Relaxed structures from a DFT study of these cases:
- a C vacancy with 3 N in place of 3 Si beside it near the interface of SiO2 on the polar faces of 4H-SiC
- a C vacancy near the interface of SiO2 on the polar faces of 4H-SiC

They can include metastable forms and reference structures, such as a clean host or a free molecule. Learned potentials proposed many of the starting structures, and made any amorphous part.

A periodic cell (C90H8N3O63Si117, charge -2, net moment 1 μB), relaxed in r2SCAN:
281
Lattice="11.0972 0 0 -0.4268 11.089 0 -0.8096 0.6209 25.9901" pbc="T T T"
C 4.053 4.667 0.492
C 4.93 1.662 0.632
C 3.163 7.66 0.622
C 7.958 1.076 0.725
C 1.875 2.412 0.748
C 0.967 5.335 0.728
C 6.154 6.901 0.688
C 8.276 9.059 0.696
C 10.847 0.143 0.756
C 10.009 3.087 0.776
C 7.029 3.929 0.762
C 9.183 6.106 0.806
C 0.182 8.323 0.804
C 5.299 9.85 0.774
C 2.311 10.594 0.752
Si 3.616 2.927 1.223
Si 2.748 5.887 1.175
Si 6.594 2.211 1.337
Si 5.734 5.169 1.285
Si 4.873 8.121 1.333
Si 7.031 10.354 1.267
Si 1.454 0.693 1.384
Si 0.601 3.611 1.385
Si 8.734 4.359 1.383
Si -0.228 6.62 1.444
Si 7.851 7.356 1.355
Si 1.891 8.854 1.352
Si 9.982 9.533 1.385
Si 4.028 11.075 1.36
Si 9.632 1.397 1.489
C 3.607 2.933 3.14
C 2.745 5.882 3.124
C 6.592 2.191 3.213
C 8.737 4.402 3.246
C 5.723 5.16 3.174
C 7.873 7.356 3.232
C 4.873 8.112 3.211
C 1.902 8.843 3.239
C 7.035 10.344 3.179
C 4.028 11.07 3.23
C 1.468 0.7 3.26
C 9.609 1.419 3.317
C 0.615 3.643 3.256
C -0.222 6.61 3.294
C 10.001 9.555 3.264
Si 6.167 0.461 3.844
Si 5.294 3.437 3.809
Si 2.335 4.165 3.826
Si 4.442 6.385 3.833
Si 6.586 8.604 3.845
Si 3.183 1.213 3.863
Si 0.216 1.929 3.93
Si 8.309 2.674 3.866
Si 10.447 4.881 3.901
Si 7.433 5.631 3.862
Si 1.495 7.111 3.874
Si 9.578 7.84 3.907
Si 3.604 9.343 3.88
Si 0.618 10.064 3.906
Si 8.724 10.785 3.904
C 6.169 0.454 5.715
C 8.317 2.675 5.72
C 5.285 3.446 5.673
C 2.337 4.167 5.73
C 7.435 5.63 5.75
C 4.442 6.397 5.73
C 6.583 8.596 5.737
C 3.188 1.209 5.763
C 0.218 1.93 5.802
C 10.452 4.887 5.771
C 1.492 7.116 5.771
C 9.579 7.843 5.787
C 3.606 9.346 5.769
C 0.621 10.07 5.805
C 8.721 10.789 5.778
Si 6.569 2.215 6.259
Si 9.59 1.435 6.377
Si 3.615 2.936 6.384
Si 0.645 3.663 6.414
Si 8.736 4.394 6.379
Si 5.706 5.153 6.37
Si 2.763 5.878 6.414
Si -0.219 6.614 6.403
Si 7.855 7.359 6.397
Si 4.88 8.114 6.413
Si 1.913 8.842 6.435
Si 10.003 9.569 6.434
Si 7.002 10.308 6.396
Si 4.05 11.07 6.406
Si 1.499 0.707 6.456
C 6.559 2.259 8.046
C 9.586 1.424 8.24
C 8.753 4.389 8.232
C 5.685 5.156 8.234
C 3.622 2.92 8.262
C 0.656 3.649 8.295
C 2.758 5.864 8.313
C -0.217 6.62 8.272
C 7.847 7.368 8.269
C 4.886 8.125 8.315
C 1.92 8.847 8.329
C 10.002 9.573 8.319
C 7 10.333 8.282
C 4.062 11.075 8.292
C 1.51 0.707 8.369
Si 7.79 1.065 8.685
Si 6.99 3.92 8.827
Si -0.232 0.218 8.949
Si 4.971 1.729 8.892
Si 10.031 3.125 8.884
Si 1.044 5.376 8.945
Si 9.15 6.133 8.869
Si 6.14 6.848 8.932
Si 0.197 8.339 8.94
Si 8.267 9.098 8.946
Si 1.973 2.456 8.991
Si 4.02 4.591 8.973
Si 3.192 7.588 8.959
Si 5.295 9.872 9.015
Si 2.414 10.568 9.002
N 7.36 1.278 10.27
C 6.989 3.971 10.584
C 10.055 3.075 10.745
C 9.157 6.116 10.715
C 1.023 5.36 10.846
C 6.102 6.812 10.822
C 0.187 8.321 10.823
C -0.565 11.296 10.839
C 3.919 4.469 10.941
C 3.176 7.539 10.857
C 8.236 9.057 10.851
C 2.555 10.503 10.949
C 2.067 2.54 10.951
C 5.141 9.842 10.996
Si 8.655 4.309 11.122
C 7.986 0.772 11.256
Si 1.627 0.715 11.448
Si 5.757 4.966 11.403
Si -0.28 6.571 11.425
Si 7.842 7.261 11.427
Si 10.007 9.564 11.443
Si 0.601 3.64 11.497
Si 2.733 5.818 11.495
Si 4.869 8.032 11.524
Si 1.911 8.786 11.466
Si 9.708 1.438 11.623
N 3.393 3.109 11.587
N 3.978 10.69 11.624
Si 6.914 10.194 11.675
C 8.719 4.276 12.855
C 3.546 2.938 13.183
C 4.02 10.886 13.19
C 1.48 0.663 13.277
C 5.816 5.032 13.291
C -0.299 6.513 13.319
C 7.888 7.228 13.332
C 1.868 8.759 13.33
C 10.015 9.543 13.317
C 0.554 3.622 13.44
C 2.761 5.844 13.39
C 4.91 7.994 13.463
C 7.015 10.167 13.511
C 9.636 1.427 13.571
C 6.66 2.083 13.67
Si 3.205 1.131 13.775
Si 7.628 5.383 13.826
Si 8.309 2.82 13.938
Si 5.355 3.315 13.857
Si 10.164 4.768 13.877
Si 4.542 6.235 13.939
Si 1.397 7.042 13.928
Si 9.587 7.783 13.877
Si 0.633 10.031 13.899
Si 6.155 0.385 13.969
Si 2.249 4.169 14.019
Si 3.554 9.167 14.046
Si 8.729 10.745 14.023
Si 0.264 1.876 14.053
Si 6.648 8.439 14.078
C 8.735 4.418 15.185
O 3.082 1.045 15.444
H 1.229 7.115 15.375
O 5.192 3.549 15.523
O 9.567 7.91 15.516
O 0.748 10.232 15.544
O 4.741 6.133 15.585
O 5.4 11.241 15.587
O 0.561 1.688 15.71
O 2.031 4.419 15.668
O 7.003 8.432 15.719
O 3.317 8.886 15.682
O 8.742 10.46 15.657
Si 1.689 0.565 16.171
Si 8.499 8.938 16.184
H 8.735 4.51 16.267
Si 5.098 4.827 16.485
Si 6.128 0.605 17.089
H 10.404 1.632 17.057
Si 2.37 5.075 17.109
O 2.389 6.692 17.136
Si 3.067 8.171 17.121
O 7.37 1.645 17.242
O 3.851 4.559 17.496
O 6.259 5.129 17.583
O 4.824 1.343 17.743
O 4.52 8.08 17.831
O 8.783 8.897 17.754
O 1.389 11.491 17.783
O 9.961 1.419 17.892
O 6.044 10.322 17.911
O 2.085 9.036 18.087
Si 8.541 2.042 18.29
O 1.459 4.496 18.328
O 8.682 3.665 18.447
O 8.937 6.389 18.664
Si 5.567 8.97 18.662
Si 8.401 7.897 18.949
Si 1.507 10.3 18.905
Si 4.544 2.119 19.135
O 6.789 7.991 19.082
Si 5.866 4.93 19.178
O 2.991 2.535 19.313
O 5.491 3.376 19.394
Si 8.676 4.967 19.411
Si 1.871 3.634 19.648
O 0.059 10.044 19.589
O 8.119 1.384 19.719
H 4.838 5.841 19.67
O 4.849 9.448 20.026
O 7.209 5.131 20.072
O 0.531 2.904 20.205
O 2.504 10.599 20.176
O 4.974 1.075 20.288
O 9.115 8.472 20.274
O 9.778 4.767 20.575
Si 4.057 10.682 20.677
Si -0.99 9.653 20.757
O 2.402 4.603 20.872
Si 8.634 1.101 21.215
O 9.204 10.908 21.245
Si -0.538 3.526 21.263
O 9.502 2.394 21.695
O 1.041 6.668 21.743
O -0.178 9.034 22.025
O 7.324 0.886 22.168
Si 1.618 5.207 22.162
O 4.504 10.618 22.239
O 0.363 4.186 22.468
Si 0.212 7.646 22.733
Si 5.602 11.509 23.05
O 9.97 6.831 23.194
O 2.499 5.463 23.5
O 5.197 1.573 23.792
O 1.165 7.929 24.018
O 8.827 4.504 24.097
O 4.154 3.729 24.228
O 9.762 2.075 24.315
O 5.05 6.038 24.288
O 3.933 8.236 24.265
O 6.671 8.281 24.269
O 2.364 10.151 24.326
O 8.704 10.415 24.325
O 6.158 10.686 24.314
O -0.008 11.283 24.322
O 2.616 1.623 24.359
Si 9.589 5.92 24.469
Si 3.668 5.194 24.6
Si 4.081 2.227 24.74
Si 5.311 7.554 24.816
Si 2.435 8.598 24.765
Si 7.316 9.703 24.838
Si 1.489 11.361 24.903
Si 9.626 11.666 24.886
Si 8.793 3.164 25.044
O 7.438 2.182 25.311
O -0.096 5.708 25.283
O 8.553 6.817 25.345
H 0.972 3.038 25.644
H 6.252 4.54 25.658
H -0.647 8.897 25.698
H 4.456 10.481 25.673

A periodic cell (C90H8N3O63Si117, charge -1), relaxed in r2SCAN:
281
Lattice="11.0972 0 0 -0.4268 11.089 0 -0.8096 0.6209 25.9901" pbc="T T T"
C 4.052 4.609 0.513
C 3.159 7.596 0.632
C 7.951 1.016 0.742
C 4.921 1.61 0.653
C 0.963 5.275 0.743
C 6.15 6.832 0.707
C 8.262 9 0.704
C 10.838 0.083 0.772
C 1.874 2.357 0.77
C 10.005 3.027 0.8
C 7.025 3.863 0.787
C 9.174 6.038 0.825
C 0.167 8.258 0.806
C 5.293 9.787 0.783
C 2.304 10.532 0.762
Si 3.615 2.873 1.244
Si 2.745 5.824 1.185
Si 5.729 5.1 1.308
Si 4.868 8.054 1.337
Si 1.879 8.787 1.344
Si 7.022 10.294 1.275
Si 1.446 0.634 1.387
Si 6.585 2.15 1.357
Si 0.596 3.553 1.403
Si 8.727 4.29 1.409
Si 7.843 7.293 1.362
Si 9.969 9.471 1.385
Si 4.022 11.014 1.363
Si 9.621 1.339 1.508
Si -0.237 6.556 1.45
C 2.74 5.809 3.139
C 6.581 2.125 3.242
C 3.609 2.871 3.17
C 5.718 5.078 3.208
C 7.862 7.288 3.245
C 4.868 8.034 3.215
C 1.884 8.771 3.228
C 7.023 10.284 3.191
C 4.02 11.004 3.238
C 1.451 0.641 3.264
C 9.586 1.363 3.342
C 0.607 3.582 3.281
C 8.721 4.327 3.283
C -0.237 6.54 3.302
C 9.985 9.493 3.265
Si 2.332 4.092 3.847
Si 4.438 6.303 3.84
Si 6.579 8.544 3.844
Si 6.16 0.401 3.859
Si 3.168 1.151 3.857
Si 0.194 1.868 3.939
Si 8.28 2.604 3.915
Si 5.296 3.355 3.864
Si 10.43 4.814 3.918
Si 7.422 5.565 3.88
Si 1.483 7.036 3.863
Si 9.568 7.777 3.903
Si 3.589 9.265 3.85
Si 0.605 9.999 3.888
Si 8.713 10.725 3.91
C 6.155 0.386 5.739
C 3.167 1.142 5.748
C 4.444 6.296 5.743
C 6.575 8.543 5.74
C 3.586 9.248 5.721
C 0.181 1.873 5.813
C 8.269 2.602 5.801
C 5.298 3.345 5.769
C 2.338 4.082 5.764
C 10.424 4.818 5.798
C 7.421 5.567 5.774
C 1.479 7.029 5.754
C 9.569 7.784 5.782
C 0.608 10.005 5.781
C 8.709 10.734 5.787
Si 4.015 10.972 6.33
Si 1.47 0.651 6.421
Si 9.558 1.373 6.419
Si 6.551 2.093 6.413
Si 3.611 2.838 6.428
Si 0.63 3.599 6.416
Si 8.703 4.332 6.414
Si 5.713 5.068 6.413
Si 2.754 5.803 6.412
Si -0.233 6.553 6.393
Si 7.846 7.308 6.382
Si 4.866 8.028 6.364
Si 1.892 8.758 6.382
Si 9.995 9.513 6.415
Si 6.999 10.262 6.406
C 7.838 7.328 8.249
C 4.868 8.016 8.241
C 4.001 10.922 8.163
C 1.477 0.669 8.311
C 9.557 1.385 8.291
C 6.521 2.065 8.306
C 3.632 2.802 8.348
C 0.645 3.612 8.293
C 8.697 4.333 8.291
C 5.709 5.058 8.32
C 2.755 5.793 8.312
C -0.236 6.57 8.263
C 1.884 8.753 8.258
C 9.994 9.536 8.293
C 6.995 10.283 8.296
Si 9.134 6.114 8.849
Si 10.034 3.104 8.883
Si 6.961 3.77 8.917
Si 1.033 5.343 8.941
Si 6.14 6.807 8.904
Si 3.175 7.538 8.922
Si 0.18 8.302 8.914
Si 8.269 9.059 8.917
Si 5.273 9.746 8.867
Si 2.33 10.48 8.866
Si -0.661 11.273 8.928
Si 7.841 0.937 8.972
Si 4.835 1.439 8.998
Si 1.936 2.409 8.996
Si 4.004 4.524 8.998
C 10.073 3.14 10.731
C 9.134 6.182 10.691
C 2.569 10.598 10.743
C -0.161 0.259 10.805
C 7.001 3.683 10.795
C 1.019 5.397 10.84
C 6.112 6.83 10.786
C 3.174 7.576 10.818
C 0.203 8.375 10.798
C 8.222 9.154 10.802
C 5.114 9.951 10.756
C 7.811 1.133 10.916
C 2.046 2.576 10.945
C 3.906 4.483 10.942
N 4.041 11.081 10.96
Si 8.74 4.388 11.125
Si 1.639 0.756 11.426
Si 5.724 5.019 11.408
Si -0.269 6.63 11.421
Si 7.832 7.358 11.403
Si 1.961 8.881 11.431
Si 10.009 9.622 11.409
Si 6.881 10.429 11.446
Si 9.611 1.486 11.48
N 6.864 2.264 11.486
Si 0.607 3.684 11.499
Si 2.728 5.871 11.488
Si 4.838 8.146 11.479
N 3.38 3.131 11.58
C 8.745 4.409 12.84
C 6.653 2.233 13.053
C 3.517 3.003 13.178
C 5.806 5.139 13.246
C 1.487 0.73 13.259
C -0.295 6.597 13.317
C 7.88 7.33 13.292
C 1.885 8.86 13.298
C 10.012 9.623 13.274
C 6.99 10.33 13.312
C 9.579 1.505 13.422
C 0.537 3.682 13.43
C 2.755 5.921 13.375
C 4.9 8.107 13.416
Si 5.312 3.424 13.711
C 4.013 11.021 13.744
Si 8.331 2.925 13.844
Si 7.618 5.491 13.799
Si 9.582 7.878 13.845
Si 6.135 0.505 13.878
Si 3.19 1.206 13.912
Si 10.179 4.854 13.882
Si 4.534 6.345 13.91
Si 1.413 7.151 13.915
Si 0.639 10.112 13.88
Si 8.702 10.838 13.911
Si 0.214 1.92 13.989
Si 2.228 4.243 14.011
Si 6.635 8.592 13.962
Si 3.562 9.314 14.085
C 8.677 4.455 15.157
O 5.382 3.52 15.379
H 1.244 7.205 15.366
O 6.405 0.827 15.472
O 4.783 6.116 15.532
O 9.53 8.005 15.477
O 0.763 10.315 15.523
O 8.732 10.587 15.546
O 2.862 1.391 15.554
O 1.98 4.499 15.641
O 6.985 8.633 15.601
O 0.333 1.685 15.657
O 3.28 8.838 15.667
Si 8.489 9.082 16.116
Si 1.549 0.678 16.197
H 8.637 4.486 16.243
Si 5.167 4.783 16.383
Si 6.27 0.888 17.061
H 10.344 1.677 17.058
Si 2.421 5.092 17.084
Si 3.051 8.22 17.134
O 2.474 6.701 17.163
O 3.893 4.466 17.339
O 7.427 1.938 17.458
O 6.313 5.1 17.487
O 4.886 1.525 17.67
O 8.822 9.047 17.678
O 6.043 10.475 17.694
O 1.709 0.457 17.797
O 4.512 8.231 17.821
O 10.013 1.503 17.954
O 2.024 9.075 18.063
O 1.522 4.55 18.321
Si 8.663 2.21 18.437
O 8.875 3.826 18.546
Si 5.612 9.148 18.538
O 9.02 6.562 18.712
O 6.818 8.132 18.913
Si 8.432 8.07 18.897
Si 1.5 10.354 18.904
Si 4.557 2.246 19.092
Si 5.903 5.037 19.094
O 2.985 2.585 19.305
O 5.452 3.528 19.419
Si 8.748 5.146 19.474
H 4.88 6.009 19.465
Si 1.883 3.7 19.66
O 0.098 10.11 19.677
O 8.224 1.517 19.835
O 5.005 9.648 19.941
O 7.226 5.277 20.004
O 2.58 10.661 20.103
O 5.015 1.2 20.231
O 0.503 3.044 20.214
O 9.037 8.695 20.25
Si 4.123 10.802 20.614
O 9.776 4.939 20.706
Si -0.985 9.755 20.821
O 2.439 4.661 20.881
Si 8.703 1.216 21.334
Si -0.525 3.661 21.321
O 9.299 11.044 21.376
O 9.532 2.535 21.797
O 1.06 6.718 21.754
O -0.237 9.028 22.067
Si 1.667 5.27 22.175
O 4.538 10.709 22.184
O 7.373 0.965 22.251
O 0.421 4.257 22.518
Si 0.187 7.644 22.756
Si 5.631 11.53 23.068
O 9.965 6.794 23.217
O 2.547 5.535 23.51
O 5.219 1.556 23.857
O 8.841 4.443 24.113
O 1.128 7.916 24.053
O 4.072 3.678 24.224
O 9.77 2.012 24.34
O 5.086 5.958 24.326
O 3.93 8.149 24.278
O 6.671 8.219 24.288
O 2.393 10.095 24.347
O 8.698 10.355 24.343
O 6.15 10.623 24.291
O -0.009 11.204 24.343
O 2.61 1.556 24.374
Si 9.594 5.865 24.482
Si 3.673 5.16 24.617
Si 4.06 2.184 24.761
Si 5.317 7.484 24.832
Si 2.436 8.537 24.774
Si 7.303 9.649 24.84
Si 1.491 11.291 24.912
Si 9.626 11.6 24.9
Si 8.799 3.104 25.061
O 7.444 2.121 25.334
O -0.093 5.65 25.299
O 8.542 6.738 25.366
H 0.98 2.994 25.665
H 6.252 4.476 25.683
H -0.671 8.826 25.701
H 4.454 10.418 25.681

A periodic cell (C90H8N3O63Si117, charge -1), relaxed in r2SCAN:
281
Lattice="11.0972 0 0 -0.4268 11.089 0 -0.8096 0.6209 25.9901" pbc="T T T"
C 4.056 4.667 0.495
C 4.934 1.663 0.636
C 3.167 7.66 0.626
C 7.963 1.077 0.728
C 0.971 5.335 0.732
C 6.158 6.902 0.691
C 8.28 9.061 0.698
C 10.852 0.144 0.759
C 1.88 2.413 0.753
C 10.014 3.087 0.782
C 7.034 3.93 0.765
C 9.187 6.108 0.808
C 0.186 8.324 0.809
C 5.303 9.851 0.779
C 2.315 10.595 0.756
Si 3.62 2.928 1.221
Si 2.752 5.887 1.174
Si 6.597 2.212 1.335
Si 5.737 5.17 1.282
Si 4.876 8.122 1.333
Si 7.036 10.354 1.264
Si 1.458 0.694 1.384
Si 0.605 3.612 1.387
Si 8.739 4.36 1.38
Si -0.223 6.622 1.444
Si 7.854 7.358 1.353
Si 1.896 8.854 1.353
Si 9.986 9.534 1.384
Si 4.031 11.076 1.359
Si 9.638 1.397 1.488
C 3.612 2.932 3.145
C 2.75 5.881 3.132
C 6.597 2.193 3.217
C 8.743 4.405 3.248
C 5.727 5.162 3.177
C 7.877 7.358 3.236
C 4.877 8.113 3.216
C 1.907 8.843 3.245
C 7.039 10.345 3.182
C 4.032 11.072 3.235
C 1.472 0.701 3.266
C 9.614 1.419 3.32
C 0.622 3.643 3.266
C -0.217 6.612 3.297
C 10.004 9.557 3.268
Si 6.172 0.461 3.838
Si 5.298 3.44 3.804
Si 2.343 4.162 3.83
Si 4.446 6.386 3.831
Si 6.591 8.607 3.844
Si 3.187 1.215 3.862
Si 0.219 1.929 3.932
Si 8.317 2.676 3.858
Si 10.453 4.882 3.9
Si 7.438 5.633 3.857
Si 1.5 7.111 3.874
Si 9.582 7.841 3.906
Si 3.608 9.345 3.879
Si 0.622 10.063 3.905
Si 8.728 10.786 3.903
C 6.172 0.455 5.717
C 8.328 2.679 5.716
C 5.292 3.448 5.677
C 2.348 4.161 5.75
C 4.446 6.398 5.733
C 6.587 8.601 5.744
C 3.191 1.21 5.772
C 0.219 1.928 5.811
C 10.46 4.887 5.774
C 7.44 5.633 5.75
C 1.498 7.115 5.775
C 9.583 7.844 5.788
C 3.61 9.347 5.778
C 0.624 10.069 5.808
C 8.722 10.79 5.785
Si 6.585 2.217 6.229
Si 9.59 1.435 6.379
Si 3.629 2.931 6.385
Si 0.649 3.661 6.416
Si 8.743 4.399 6.371
Si 5.712 5.159 6.363
Si 2.768 5.88 6.416
Si -0.215 6.615 6.402
Si 7.86 7.362 6.393
Si 4.885 8.114 6.412
Si 1.913 8.841 6.435
Si 10.005 9.568 6.433
Si 7.005 10.312 6.399
Si 4.052 11.07 6.394
Si 1.498 0.704 6.457
C 6.587 2.267 8.023
C 8.758 4.394 8.23
C 5.69 5.161 8.232
C 9.581 1.427 8.255
C 3.651 2.903 8.312
C 0.665 3.647 8.298
C 2.761 5.86 8.317
C -0.214 6.62 8.274
C 7.848 7.373 8.268
C 4.885 8.124 8.315
C 1.922 8.846 8.331
C 10.001 9.574 8.319
C 6.994 10.344 8.301
C 4.065 11.079 8.311
C 1.508 0.705 8.373
Si 7.797 1.066 8.698
Si 5.02 1.714 8.783
Si 6.997 3.933 8.807
Si 10.038 3.13 8.885
Si 1.045 5.376 8.949
Si 9.152 6.14 8.865
Si 6.143 6.854 8.929
Si 0.195 8.339 8.941
Si 8.269 9.099 8.948
Si -0.235 0.214 8.953
Si 1.966 2.447 9.003
Si 4.027 4.606 8.984
Si 3.191 7.585 8.963
Si 5.294 9.855 9.02
Si 2.401 10.564 9.008
N 7.282 1.382 10.286
C 6.976 3.955 10.575
C 10.05 3.073 10.745
C 9.144 6.112 10.712
C 1.016 5.358 10.848
C 6.101 6.805 10.818
C 0.178 8.318 10.823
C 8.229 9.061 10.85
C -0.585 11.295 10.839
C 3.911 4.469 10.943
C 3.17 7.535 10.859
C 2.543 10.5 10.946
C 2.06 2.536 10.951
C 5.132 9.838 10.99
Si 8.657 4.307 11.124
C 7.924 0.81 11.237
Si 5.743 4.969 11.409
Si -0.289 6.567 11.43
Si 7.836 7.262 11.431
Si 10.001 9.561 11.448
Si 1.612 0.712 11.453
Si 0.595 3.64 11.504
Si 2.723 5.817 11.503
Si 4.861 8.026 11.528
Si 1.902 8.78 11.471
Si 9.683 1.436 11.614
N 3.409 3.086 11.566
N 3.974 10.702 11.613
Si 6.906 10.2 11.659
C 8.71 4.276 12.854
C 3.543 2.932 13.178
C 4.014 10.886 13.187
C 1.471 0.659 13.275
C 5.81 5.031 13.286
C -0.307 6.511 13.321
C 7.882 7.228 13.33
C 1.861 8.756 13.331
C 10.009 9.541 13.316
C 0.547 3.619 13.441
C 2.755 5.842 13.393
C 4.905 7.993 13.459
C 7.011 10.176 13.49
C 9.623 1.425 13.554
C 6.654 2.084 13.642
Si 3.196 1.127 13.776
Si 7.621 5.384 13.828
Si 8.303 2.82 13.936
Si 5.348 3.315 13.854
Si 10.157 4.765 13.88
Si 4.538 6.234 13.943
Si 1.389 7.04 13.934
Si 9.58 7.782 13.881
Si 0.626 10.028 13.903
Si 6.149 0.386 13.965
Si 0.256 1.871 14.05
Si 2.243 4.166 14.022
Si 3.548 9.164 14.048
Si 8.724 10.742 14.019
Si 6.644 8.444 14.07
C 8.724 4.412 15.183
O 3.071 1.043 15.44
H 1.217 7.115 15.38
O 5.199 3.543 15.515
O 9.556 7.911 15.516
O 0.742 10.229 15.543
O 4.75 6.126 15.582
O 8.734 10.463 15.649
O 5.403 11.256 15.579
O 0.548 1.68 15.702
O 2.031 4.408 15.665
O 6.995 8.446 15.705
O 3.316 8.883 15.678
Si 1.68 0.562 16.175
Si 8.492 8.943 16.187
H 8.721 4.498 16.265
Si 5.102 4.819 16.486
Si 6.128 0.606 17.091
H 10.401 1.637 17.067
Si 2.37 5.069 17.11
O 2.392 6.686 17.121
Si 3.065 8.168 17.123
O 7.371 1.644 17.239
O 3.851 4.549 17.486
O 6.262 5.122 17.579
O 4.822 1.342 17.74
O 4.518 8.078 17.826
O 8.776 8.899 17.753
O 1.384 11.489 17.783
O 9.956 1.412 17.898
O 6.041 10.315 17.898
O 2.079 9.034 18.08
Si 8.538 2.042 18.295
O 1.46 4.492 18.326
O 8.683 3.666 18.44
O 8.937 6.389 18.66
Si 5.566 8.967 18.661
Si 1.504 10.296 18.907
Si 8.4 7.895 18.95
Si 4.543 2.116 19.135
O 6.787 7.987 19.076
Si 5.87 4.926 19.179
O 2.991 2.533 19.31
O 5.493 3.372 19.389
Si 8.68 4.966 19.409
O 0.056 10.04 19.587
O 8.112 1.388 19.722
Si 1.87 3.631 19.651
H 4.839 5.838 19.663
O 4.85 9.448 20.022
O 7.213 5.129 20.07
O 0.531 2.901 20.205
O 2.504 10.594 20.173
O 4.974 1.071 20.286
O 9.113 8.471 20.274
O 9.782 4.765 20.572
Si 4.057 10.679 20.677
Si -0.993 9.653 20.758
O 2.402 4.602 20.871
Si 8.632 1.102 21.217
O 9.202 10.908 21.244
Si -0.538 3.525 21.264
O 9.501 2.394 21.697
O 1.047 6.67 21.745
O -0.178 9.036 22.025
O 7.324 0.884 22.173
Si 1.619 5.206 22.161
O 4.503 10.616 22.24
O 0.363 4.187 22.469
Si 0.216 7.649 22.732
Si 5.602 11.505 23.05
O 9.976 6.832 23.197
O 2.501 5.46 23.501
O 5.198 1.568 23.797
O 1.167 7.932 24.021
O 8.828 4.508 24.105
O 4.163 3.729 24.235
O 9.767 2.077 24.32
O 5.054 6.038 24.293
O 3.937 8.237 24.269
O 6.678 8.279 24.273
O 2.372 10.154 24.334
O 8.707 10.417 24.329
O 6.157 10.684 24.317
O -0.004 11.281 24.326
O 2.616 1.628 24.367
Si 9.595 5.923 24.471
Si 3.671 5.195 24.597
Si 4.085 2.227 24.74
Si 5.315 7.554 24.815
Si 2.439 8.599 24.764
Si 7.319 9.703 24.836
Si 1.493 11.362 24.904
Si 9.63 11.667 24.885
Si 8.797 3.166 25.045
O 7.442 2.183 25.317
O -0.092 5.704 25.289
O 8.564 6.825 25.35
H 0.976 3.04 25.649
H 6.255 4.54 25.66
H -0.642 8.899 25.703
H 4.459 10.482 25.677
